Relaxed structures: Li4SrSe2Br2

In Li4SrSe2Br2, every Se atom was replaced by S or Te. Each began in the structure of Li4SrSe2Br2, and the atoms and the lattice relaxed within its symmetry.

Li4SrTe2Br2 (P4/mmm), held on the lattice of Li4SrSe2Br2, relaxed in PBE (VASP):
{"group": "P4/mmm", "cell": {"a": 4.555, "c": 11.316}, "sites": [["Br", "1a", 0, 0, 0], ["Br", "1b", 0, 0, 0.5], ["Li", "4i", 0, 0.5, 0.1318], ["Sr", "1d", 0.5, 0.5, 0.5], ["Te", "2h", 0.5, 0.5, 0.2296]]}
